Relaxed structures from a DFT study of N on O's site in a stack of amorphous HfO2 and amorphous SiO2 between TiN(001) electrodes with 1.7 more O per nm²

They can include metastable forms and reference structures, such as a clean host or a free molecule. Learned potentials proposed many of the starting structures, and made any amorphous part.

A periodic cell (Hf35N66O121Si24Ti65), relaxed in r2SCAN:
311
Lattice="10.79 0 0 0 10.79 0 -0.2897 2.055 31.5144" pbc="T T T"
N 6.387 0.276 0.043
N 3.936 1.927 0.049
N 5.54 4.4 0.017
N 0.572 7.706 0.003
N 8.865 9.4 0.03
N 2.247 10.208 0.033
N 8.059 2.726 0.101
Ti 3.487 4 0.139
N 9.704 5.255 0.065
Ti 1.009 5.675 0.129
Ti 5.121 6.474 0.14
N 7.186 6.863 0.064
Ti 2.646 8.124 0.14
N 4.691 8.535 0.055
Ti 4.319 10.612 0.074
Ti 5.964 2.317 0.161
Ti 6.42 0.248 2.14
N 8.479 0.672 2.095
Ti 10.551 1.081 2.072
N 1.816 1.498 2.078
Ti 3.865 1.889 2.13
N 5.983 2.322 2.125
Ti 8.114 2.736 2.112
N 10.132 3.157 2.081
Ti 1.378 3.52 2.125
N 3.481 3.985 2.117
N 7.635 4.809 2.1
Ti 9.673 5.232 2.117
N 0.981 5.648 2.101
Ti 3.055 6.061 2.118
N 5.145 6.481 2.117
Ti 7.249 6.903 2.119
N 9.288 7.315 2.067
Ti 0.525 7.757 2.132
N 2.639 8.146 2.113
Ti 4.747 8.572 2.147
N 6.813 8.97 2.086
Ti 8.878 9.392 2.105
N 0.156 9.809 2.069
Ti 2.21 10.254 2.11
N 4.315 10.628 2.116
Ti 5.601 4.407 2.157
N 10.543 1.088 4.228
Ti 5.98 2.317 4.22
N 8.054 2.739 4.24
N 1.4 3.569 4.225
Ti 3.47 3.991 4.219
N 5.562 4.402 4.237
N 9.705 5.234 4.226
Ti 0.998 5.656 4.21
N 3.066 6.066 4.244
Ti 5.135 6.48 4.217
N 7.227 6.89 4.237
Ti 9.293 7.307 4.22
N 0.573 7.732 4.221
Ti 2.647 8.139 4.221
N 4.739 8.554 4.238
Ti 6.823 8.977 4.23
N 8.883 9.384 4.216
N 2.234 10.223 4.249
Ti 4.315 10.631 4.241
N 6.399 11.038 4.239
Ti 8.469 0.674 4.287
Ti 1.823 1.496 4.288
N 3.89 1.912 4.251
Ti 10.119 3.151 4.27
Ti 7.644 4.809 4.269
Ti 0.161 9.808 4.255
N 5.973 2.321 6.339
Ti 1.376 3.578 6.338
N 3.471 3.994 6.324
Ti 5.561 4.409 6.313
Ti 9.697 5.257 6.315
N 0.988 5.657 6.344
N 5.157 6.48 6.328
Ti 0.564 7.731 6.312
N 2.66 8.143 6.341
Ti 4.76 8.547 6.323
Ti 8.895 9.357 6.325
Ti 6.404 11.02 6.337
N 8.47 0.662 6.373
Ti 10.545 1.069 6.363
N 1.813 1.5 6.374
Ti 3.89 1.925 6.403
Ti 8.039 2.751 6.382
N 10.11 3.158 6.387
N 7.632 4.815 6.365
Ti 3.084 6.069 6.391
Ti 7.228 6.89 6.368
N 9.3 7.304 6.365
N 6.823 8.966 6.385
N 0.168 9.799 6.37
Ti 2.237 10.21 6.392
N 4.32 10.624 6.361
Ti 8.446 0.638 8.435
Ti 1.762 1.544 8.43
Ti 5.955 2.325 8.418
Ti 10.12 3.2 8.439
N 1.367 3.604 8.446
Ti 3.456 4.015 8.373
N 5.536 4.402 8.359
N 9.716 5.22 8.395
Ti 0.948 5.675 8.435
Ti 5.165 6.492 8.401
N 0.589 7.731 8.416
Ti 2.683 8.143 8.422
N 4.778 8.564 8.396
N 8.906 9.371 8.401
Ti 4.375 10.555 8.369
N 10.542 1.086 8.535
N 3.872 1.905 8.526
Ti 7.622 4.769 8.453
N 3.082 6.067 8.534
N 7.237 6.885 8.537
Ti 0.148 9.747 8.45
N 6.385 11.028 8.458
N 8.033 2.729 8.598
Ti 9.36 7.293 8.64
Ti 6.852 9.025 8.551
N 2.283 10.211 8.669
O 5.857 2.443 10.449
O 2.891 8.052 10.439
O 7.559 4.738 10.485
O 5.192 6.443 10.494
N 9.241 7.12 10.515
O 0.234 9.899 10.467
O 8.537 11.458 10.484
O 1.688 1.867 10.585
O 3.148 3.997 10.575
O 1.049 5.776 10.567
O 7.097 8.917 10.59
Hf 3.873 2.065 10.677
O 10.103 3.028 10.672
Hf 3.274 6.092 10.705
Hf 7.215 6.782 10.759
Hf 7.785 2.751 10.94
Hf 10.605 0.988 11.107
Hf 2.156 9.764 11.094
O 3.956 10.82 11.234
Hf 1.043 3.912 11.396
Hf 10.484 7.041 12.023
Hf 7.901 10.133 12.015
O 1.399 8.175 12.426
O 6.836 1.138 12.474
O 1.302 11.07 12.523
O 10.538 5.017 12.649
O 9.443 1.145 12.727
O 4.004 2.169 12.714
O 2.648 5.503 12.653
O 9.394 8.871 12.739
O 7.965 3.498 12.847
O 7.15 6.68 12.86
O 6.122 9.514 12.946
O 5.106 4.513 13.101
Hf 4.929 11.183 13.213
O 1.498 3.054 13.354
Hf 6.832 4.856 13.82
O 4.169 7.725 13.825
Hf 3.421 3.875 13.901
Hf 2.332 7.165 13.873
Hf 8.051 1.778 14.097
O 10.34 6.98 14.206
Hf 6.122 7.929 14.199
Hf 1.805 1.065 14.322
O 3.334 10.383 14.273
O 8.218 10.434 14.421
Hf 10.53 4.859 14.657
Hf 9.785 9.014 14.743
O 5.946 11.65 14.945
O 0.168 10.757 15.031
O 3.51 2.081 15.061
O 9.646 3.003 15.063
O 1.685 5.539 15.066
O 6.742 3.256 15.175
O 6.029 6.179 15.225
O 1.696 8.41 15.379
O 8.496 5.235 15.511
O 7.968 8.17 15.503
O 4.176 4.272 15.778
O 5.489 9.117 15.786
Hf 3.503 9.247 16.107
O 8.172 1.495 16.235
O 1.251 2.052 16.229
Hf 5.085 2.306 16.263
Hf 7.112 10.344 16.268
O 3.442 7.064 16.487
Hf 10.226 1.16 16.578
O 10.287 7.978 16.711
Hf 8.176 3.534 16.783
O -0.143 5.424 16.802
Hf 1.357 6.868 16.826
Hf 4.964 5.744 16.853
Hf 8.61 6.764 16.938
O 9.129 10.18 17.019
O 3.103 10.92 16.954
O 6.185 3.936 17.513
O 6.062 11.625 17.531
O 9.853 2.83 17.739
O 6.684 6.801 17.698
Hf 2.211 1.623 17.994
O 4.07 2.584 18.107
O 0.485 11.113 18.14
O 1.456 8.509 18.197
O 6.945 9.37 18.164
O 8.616 4.998 18.293
Hf 10.284 9.271 18.423
O 4.103 9.02 18.516
Hf 0.028 4.35 18.618
O 1.577 5.825 18.628
O 4.429 6.25 18.748
O 9.109 7.493 18.999
O 1.468 3.163 19.076
Hf 5.703 7.965 19.06
O 7.511 2.16 19.172
Hf 5.792 3.107 19.314
Hf 7.014 11.021 19.335
Hf 2.507 9.214 19.73
O 8.979 10.361 19.946
O 2.708 11.358 19.879
Hf 2.917 5.762 20.108
Hf 8.372 5.963 20.139
O 5.31 12.039 20.146
O 0.436 9.34 20.402
O 7.004 4.341 20.573
O 4.545 4.512 20.624
O 10.121 4.813 20.565
O 6.272 6.697 20.628
O 6.277 9.408 20.612
O 3.058 7.614 20.701
Si 3.904 11.732 20.901
Si 9.992 10.061 21.204
Si 5.846 5.256 21.288
O 1.693 5.163 21.573
O 4.113 10.279 21.635
O 3.729 2.166 21.94
Si 0.269 4.565 21.966
Si 5.661 9.836 22.04
O 10.537 11.358 21.959
O 8.376 6.263 22.06
O 0.368 2.996 22.309
O 9.28 9.084 22.286
O 6.504 11.146 22.513
O 5.718 5.207 22.88
Si 0.426 1.568 23.021
O 5.622 8.748 23.218
O 10.341 5.209 23.266
O 1.959 11.906 23.335
Si 3.349 1.906 23.524
O 6.547 2.808 23.509
Si 8.899 5.911 23.534
O 0.632 8.475 23.62
Si 9.806 8.664 23.775
Si 6.209 12.054 23.849
O 3.179 9.208 24.029
Si 6.388 4.326 24.084
O 4.606 11.867 24.138
O 7.85 4.97 24.348
O 9.105 7.316 24.303
O 3.171 3.203 24.463
Si 4.606 8.572 24.467
O 10.49 12.234 24.457
Si 1.75 8.896 24.72
O 4.323 7.012 24.789
O 9.535 9.833 24.847
O 7.084 11.487 25.04
O 5.392 4.277 25.363
O 1.239 10.229 25.458
Si -0.224 10.935 25.452
Si 3.844 3.93 25.769
O 1.957 7.676 25.769
O 5.138 9.2 25.862
Si 3.289 6.799 26.047
O 2.959 5.246 26.073
Si 7.163 11.583 26.666
O 10.252 11.355 26.944
O 7.88 2.209 26.956
O 7.87 10.208 27.144
O 3.766 3.133 27.157
O 5.63 11.735 27.183
O 4.01 7.376 27.388
Si 4.925 8.728 27.429
O 8.216 4.809 27.581
O 8.677 7.499 27.606
O 1.708 12.445 27.629
O 10.189 3.017 27.823
Si 8.587 3.267 27.971
Si 0.128 12.372 28.021
O 6.325 8.469 28.148
Si 7.914 8.884 28.109
O 4.17 9.896 28.282
Si 2.835 2.552 28.366
Si 8.541 6.122 28.518
Si 5.005 11.278 28.606
O 3.934 12.394 29.204
O 2.093 3.518 29.4
O 9.805 5.636 29.431
O 8.097 2.911 29.465
O 8.674 9.286 29.47
O -0.076 11.801 29.492
O 7.344 6.493 29.55
O 6.244 11.056 29.573
Ti 8.153 2.754 31.285
Ti 1.615 3.563 31.27
Ti 9.896 5.263 31.256
Ti 8.963 9.339 31.287
Ti -0.13 11.839 31.331
Ti 7.296 6.835 31.358
Ti 6.508 11.048 31.431
N 10.279 3.172 31.504
N 1.136 5.63 31.5
N 2.774 8.118 31.484

A periodic cell (Hf35N66O121Si24Ti65), relaxed in r2SCAN:
311
Lattice="10.79 0 0 0 10.79 0 -0.2897 2.055 31.5144" pbc="T T T"
N 6.371 0.315 0.021
N 3.92 1.971 0.028
N 0.553 7.749 0.001
N 4.674 8.574 0.043
N 8.846 9.437 0.014
N 2.234 10.247 0.012
Ti 5.946 2.361 0.138
N 8.038 2.763 0.083
Ti 3.467 4.043 0.119
N 9.691 5.291 0.052
Ti 0.99 5.719 0.115
Ti 5.103 6.519 0.123
N 7.17 6.903 0.052
Ti 2.628 8.168 0.127
Ti 4.303 10.644 0.057
Ti 10.531 1.127 2.041
Ti 6.4 0.292 2.122
N 8.46 0.716 2.074
N 1.798 1.545 2.052
Ti 3.847 1.939 2.107
N 5.962 2.368 2.1
Ti 8.094 2.78 2.098
N 10.114 3.202 2.062
Ti 1.36 3.568 2.105
N 3.461 4.033 2.096
Ti 5.576 4.455 2.133
N 7.615 4.853 2.079
Ti 9.654 5.283 2.1
N 0.96 5.694 2.092
Ti 3.032 6.111 2.109
N 5.124 6.527 2.103
Ti 7.227 6.946 2.106
N 9.268 7.358 2.06
Ti 0.507 7.793 2.112
N 2.618 8.191 2.102
Ti 4.728 8.613 2.127
N 6.792 9.014 2.071
Ti 8.862 9.436 2.095
N 0.134 9.853 2.058
Ti 2.186 10.296 2.1
N 4.296 10.674 2.092
N 6.373 0.299 4.215
N 10.52 1.139 4.203
N 3.867 1.967 4.223
Ti 5.956 2.371 4.196
N 8.031 2.788 4.215
Ti 10.098 3.2 4.248
N 1.378 3.622 4.203
Ti 3.447 4.046 4.195
N 5.538 4.454 4.217
Ti 7.621 4.858 4.247
N 9.68 5.282 4.205
Ti 0.97 5.709 4.205
N 3.04 6.12 4.236
Ti 5.112 6.534 4.203
N 7.198 6.94 4.215
Ti 9.269 7.359 4.222
N 0.548 7.783 4.224
Ti 2.622 8.187 4.219
N 4.711 8.605 4.223
Ti 6.787 9.024 4.216
N 8.857 9.432 4.203
Ti 0.139 9.856 4.237
N 2.211 10.275 4.215
Ti 4.29 10.683 4.204
Ti 8.449 0.722 4.26
Ti 1.796 1.555 4.252
N 8.442 0.717 6.348
N 1.79 1.566 6.343
N 5.949 2.379 6.316
Ti 8.007 2.798 6.337
Ti 1.361 3.646 6.307
N 3.446 4.058 6.305
Ti 5.528 4.464 6.298
N 7.603 4.866 6.343
Ti 9.675 5.293 6.293
N 0.96 5.715 6.327
N 5.119 6.54 6.325
Ti 7.188 6.942 6.328
N 9.266 7.358 6.34
N 2.628 8.204 6.346
Ti 4.709 8.608 6.316
Ti 8.854 9.426 6.306
N 0.14 9.858 6.338
Ti 2.21 10.277 6.324
N 4.291 10.689 6.334
Ti 6.379 11.082 6.305
Ti 10.518 1.12 6.354
Ti 3.87 1.995 6.369
N 10.088 3.207 6.362
Ti 3.052 6.126 6.378
Ti 0.542 7.793 6.355
N 6.781 9.02 6.37
N 5.509 4.466 8.338
Ti 4.306 10.639 8.346
Ti 8.407 0.674 8.412
Ti 1.757 1.617 8.404
Ti 5.95 2.383 8.406
Ti 10.097 3.242 8.43
N 1.352 3.666 8.404
Ti 3.426 4.12 8.371
Ti 7.608 4.804 8.435
N 9.678 5.257 8.357
Ti 0.915 5.679 8.398
Ti 5.144 6.559 8.41
Ti 2.687 8.249 8.43
N 4.716 8.639 8.427
N 8.858 9.441 8.365
Ti 0.176 9.874 8.395
N 2.242 10.299 8.427
N 6.35 11.091 8.421
N 3.856 1.99 8.483
N 7.181 6.93 8.515
Ti 9.206 7.34 8.483
Ti 6.76 9.084 8.535
N 10.521 1.124 8.559
N 8.012 2.775 8.551
N 3.059 6.163 8.573
N 0.527 7.793 8.552
O 5.887 2.492 10.39
N 9.207 7.2 10.403
O 3.189 4.133 10.508
O 7.561 4.782 10.46
O 1.052 5.825 10.518
O 5.175 6.54 10.488
O 0.449 9.888 10.492
O 8.476 11.467 10.45
O 1.67 1.962 10.597
Hf 3.865 2.19 10.627
O 10.063 3.092 10.603
O 2.582 8.147 10.556
O 6.978 8.935 10.559
Hf 0.229 7.788 10.749
Hf 3.293 6.186 10.837
Hf 7.257 6.799 10.783
Hf 10.56 1.034 11.002
Hf 7.812 2.789 11.008
O 3.954 10.958 11.177
Hf 0.981 4.003 11.51
Hf 2.32 9.878 11.758
Hf 7.706 10.182 11.964
O 6.763 1.233 12.472
O 9.274 9.053 12.511
O 9.341 1.435 12.593
O 4.147 2.437 12.596
O 2.443 5.382 12.64
O 1.071 8.345 12.635
O 1.002 11.203 12.556
O 10.511 4.822 12.786
O 7.824 3.615 12.874
O 6.965 6.779 12.865
O 5.938 9.61 12.967
O 5.006 4.763 13.233
O 3.768 7.591 13.189
Hf 4.855 11.443 13.278
O 1.564 2.94 13.421
O 3.09 10.403 13.651
Hf 6.786 4.965 13.924
Hf 1.919 7.072 13.873
Hf 5.547 7.892 13.911
Hf 3.389 3.887 13.954
Hf 8.035 1.834 14.09
O 8.205 10.47 14.341
Hf 1.719 1.073 14.356
Hf 9.756 8.975 14.409
O 10.515 7.007 14.515
Hf 10.45 4.871 14.706
O 3.64 1.879 14.843
O 5.971 11.589 14.959
O 9.596 3.021 15.115
O 1.67 5.415 15.142
O 0.069 10.658 15.075
O 6.692 3.247 15.207
O 5.851 6.331 15.236
O 1.956 8.354 15.469
O 8.403 5.264 15.567
O 8.139 8.286 15.602
O 5.27 9.034 15.649
O 4.133 4.098 15.87
Hf 7.099 10.199 16.14
O 8.179 1.434 16.183
O 1.273 1.945 16.249
Hf 5.074 2.163 16.302
Hf 10.185 1.084 16.636
Hf 3.523 9.066 16.647
O 3.446 6.882 16.675
Hf 8.164 3.467 16.837
O 3.231 10.977 16.817
O 10.581 5.455 16.894
Hf 4.994 5.62 16.89
Hf 1.333 6.838 16.882
O 10.367 8.049 16.937
Hf 8.669 6.806 16.976
O 8.919 10.365 17.509
O 6.089 11.471 17.469
O 6.178 3.831 17.556
O 9.905 2.774 17.734
O 6.728 6.645 17.715
Hf 2.236 1.534 18.04
O 6.829 9.18 18.054
O 4.118 2.438 18.178
O 1.666 8.556 18.233
O 0.541 11.043 18.168
O 8.648 4.894 18.366
Hf 10.337 9.269 18.542
Hf 0.035 4.308 18.636
O 1.559 5.812 18.686
O 4.164 8.931 18.654
O 4.498 6.13 18.819
O 7.593 2.056 19.023
O 1.545 3.142 19.032
O 9.068 7.435 19.092
Hf 5.792 7.796 19.111
Hf 7.213 10.85 19.158
Hf 5.875 2.959 19.346
Hf 2.557 9.071 19.942
O 2.79 11.232 19.877
Hf 2.956 5.594 20.118
O 9.06 10.241 20.094
O 5.459 11.861 20.108
Hf 8.418 5.858 20.192
O 0.498 9.174 20.503
O 7.064 4.178 20.634
O 10.183 4.709 20.603
O 6.444 9.282 20.582
O 4.598 4.369 20.658
O 6.356 6.543 20.675
O 3.116 7.422 20.794
Si 4.043 11.587 20.849
Si 5.899 5.101 21.325
Si 10.051 9.898 21.334
O 1.767 4.994 21.608
O 4.224 10.11 21.561
O 3.847 2.002 21.907
Si 0.327 4.432 21.993
Si 5.798 9.716 21.994
O 8.463 6.155 22.122
O -0.138 11.18 22.054
O 0.383 2.852 22.304
O 9.318 8.933 22.398
O 6.58 11.043 22.509
O 5.78 5.106 22.917
Si 0.5 12.247 23.069
O 5.705 8.655 23.199
O 10.427 5.072 23.309
O 2.044 11.839 23.36
Si 3.448 1.813 23.5
O 6.597 2.709 23.499
Si 8.989 5.78 23.584
O 0.703 8.387 23.665
Si 6.277 11.951 23.837
Si 9.878 8.526 23.878
O 3.244 9.136 24.011
Si 6.462 4.216 24.106
O 4.678 11.755 24.134
O 3.289 3.137 24.408
O 7.931 4.834 24.381
O 9.215 7.16 24.397
Si 4.681 8.507 24.446
O 10.555 12.132 24.498
Si 1.833 8.831 24.744
O 4.407 6.95 24.782
O 9.61 9.706 24.936
O 7.156 11.421 25.04
O 5.478 4.18 25.393
O 1.315 10.156 25.493
Si -0.161 10.84 25.502
Si 3.915 3.857 25.744
O 2.049 7.615 25.79
O 5.193 9.15 25.843
O 3.039 5.181 26.036
Si 3.381 6.732 26.043
Si 7.189 11.568 26.662
O 7.88 2.208 26.94
O 10.287 11.294 26.976
O 3.784 3.068 27.13
O 7.904 10.21 27.16
O 5.647 11.707 27.157
O 4.097 7.314 27.384
Si 4.968 8.697 27.415
O 8.231 4.816 27.563
O 8.705 7.505 27.602
O 1.707 12.431 27.62
O 10.19 3.002 27.785
Si 8.592 3.271 27.95
Si 0.131 12.364 28.018
Si 7.946 8.886 28.113
O 6.359 8.477 28.157
O 4.187 9.866 28.248
Si 2.841 2.533 28.349
Si 8.551 6.126 28.506
Si 5.008 11.259 28.578
O 3.93 12.365 29.183
O 8.1 2.93 29.446
O 2.111 3.52 29.372
O 9.812 5.647 29.422
O 7.35 6.504 29.533
O 8.698 9.297 29.472
O -0.084 11.832 29.498
O 6.24 11.06 29.559
Ti 1.613 3.597 31.241
Ti 8.131 2.793 31.269
Ti 9.888 5.3 31.252
Ti 7.282 6.87 31.337
Ti 8.949 9.379 31.287
Ti -0.148 11.876 31.335
Ti 6.498 11.086 31.415
N 10.264 3.212 31.494
N 1.125 5.67 31.476
N 5.234 6.499 31.508
N 2.755 8.163 31.47
